Relaxed point defects in TaGaPt (F-43m)

Each is one defect in a periodic cell, named by the atoms that it adds and removes. Nearby atoms may have rearranged, and its site needn't be the most stable one. Unless it was free, the lattice is the bulk crystal's, which may come from another functional.

One Pt vacancy (Ga20Pt19Ta20), relaxed in r2SCAN:
59
Lattice="-3.009 6.0181 9.0271 6.0181 12.0362 12.0362 6.0181 0 -18.0543" pbc="T T T"
Pt 4.54 1.509 -13.563
Ga 6.015 3.01 -12.046
Pt 4.518 4.54 -10.513
Ga 3.015 3.037 -9.029
Ga 5.965 6.075 -8.973
Ta 3.144 6.149 -8.897
Ga 3.062 6.075 -6.072
Ta 5.883 6.149 -6.148
Ga 5.964 8.97 -6.071
Ta 3.013 3.015 -6.028
Ta 9.039 9.03 -6.015
Pt 4.509 4.54 -4.532
Pt 7.5 7.518 -4.54
Ga 3.012 3.01 -2.999
Ta 3.006 6.015 -2.997
Ga 6.016 6.021 -3.026
Ta 6.009 9.019 -3.008
Ta 9.026 12.044 -3.018
Pt 1.513 4.485 -1.483
Pt 4.512 7.519 -1.49
Pt 7.523 10.532 -1.505
Ta 0.01 6.012 0.004
Ga 3.01 5.99 0.006
Ta 3.005 9.033 0.01
Ga 6.021 9.029 0.019
Ta 6.019 12.044 0.009
Ga 9.046 12.035 -0.003
Ta 9.048 15.051 -0.001
Ga 0.054 2.952 0.053
Pt 1.505 7.523 1.505
Pt 4.492 10.56 1.513
Pt 7.537 13.544 1.506
Ta 0.13 2.878 2.874
Ga -0.001 5.99 3.003
Ta 2.999 6.012 3.005
Ta 6.006 9.03 3.006
Ga 3.003 9.056 3.01
Ga 6.008 12.035 3.012
Pt 1.496 4.485 4.492
Pt 4.499 7.526 4.512
Pt 7.544 16.578 4.505
Ta 0.003 6.015 6.006
Ga 2.99 6.016 6.021
Ta 2.988 9.033 6.019
Ta 6.017 12.031 5.997
Ga 6.015 15.047 5.999
Pt 1.478 7.527 7.545
Pt 4.514 10.532 7.523
Pt 7.524 13.537 7.508
Ga 2.992 9.024 9.029
Ta 3.01 12.031 9.048
Ga 6.02 12.039 9.044
Ta 6.027 15.037 9.026
Ta -0.13 8.896 9.162
Pt 1.486 10.505 10.536
Pt 4.536 13.537 10.558
Ga 3.019 12.035 12.033
Pt 4.532 16.523 13.537
Ga 3.026 15.043 15.043
